Relaxed structures from a DFT study of the aqueous oxidation of the Ge-Ge bond of GeH2(OH)-GeH3 (a cluster model of germanium) by HO2⁻; 3 further explicit waters

They can include metastable forms and fragments. Learned potentials proposed many of the starting structures.

The reactants' complex (2 Ge, 13 H and 6 O atoms, charge -1, singlet), relaxed in B3LYP-D4 in a continuum of water:
21
pbc="F F F"
O -0.814 -1.523 -0.59
Ge -1.878 -0.377 -1.521
Ge -1.924 1.803 -0.425
O 1.775 0.492 -1.23
O 1.541 -0.492 -0.175
O 3.683 -2.021 -0.198
O 0.869 0.75 2.038
O -1.207 -1.185 2.156
H 0.121 -1.138 -0.474
H -3.254 -1.072 -1.525
H -1.329 -0.289 -2.964
H -0.495 2.378 -0.314
H -2.514 1.698 0.994
H -2.776 2.795 -1.245
H 1.077 1.152 -1.073
H 4.339 -1.566 0.349
H 2.874 -1.42 -0.184
H 0.443 1.576 1.765
H 1.166 0.316 1.175
H -1.169 -1.392 1.193
H -0.526 -0.484 2.248

The products' complex (2 Ge, 13 H and 6 O atoms, charge -1, singlet), relaxed in B3LYP-D4 in a continuum of water:
21
pbc="F F F"
O -0.687 -0.685 1.631
Ge 0.964 -0.752 1.078
Ge 2.48 0.22 -1.64
O 1.017 0.084 -0.565
O -1.215 -0.741 -2.046
O -2.488 -1.851 0.18
O -0.318 2.529 -0.31
O -1.795 1.644 1.89
H -0.874 2.326 0.477
H 1.932 0.055 1.973
H 1.453 -2.195 0.817
H 2.807 -1.187 -2.168
H 3.636 0.789 -0.799
H 2.046 1.177 -2.759
H -0.419 -0.423 -1.565
H -1.738 -1.183 -1.339
H -2.362 -2.808 0.26
H -1.768 -1.435 0.772
H 0.177 1.691 -0.451
H -1.505 2.015 2.735
H -1.343 0.73 1.829

An intermediate (2 Ge, 13 H and 6 O atoms, charge -1, singlet), relaxed in B3LYP-D4 in a continuum of water:
21
pbc="F F F"
O 1.148 1.182 2.012
Ge -0.117 -0.238 1.425
Ge 1.433 -1.159 -0.225
O -1.476 -2.875 0.891
O -1.715 -1.449 0.735
O -1.764 -0.73 -1.82
O -0.679 1.873 -2.034
O 1.246 2.73 -0.147
H 2.007 0.811 2.265
H -0.195 -0.945 2.795
H -1.143 0.861 1.085
H 2.788 -1.482 0.448
H 0.927 -2.462 -0.888
H 1.715 -0.146 -1.354
H -0.897 -3.092 0.138
H -1.795 -1.047 -0.869
H -2.691 -0.661 -2.093
H -0.029 2.074 -1.325
H -1.002 0.96 -1.869
H 0.985 3.618 0.14
H 1.253 2.178 0.692
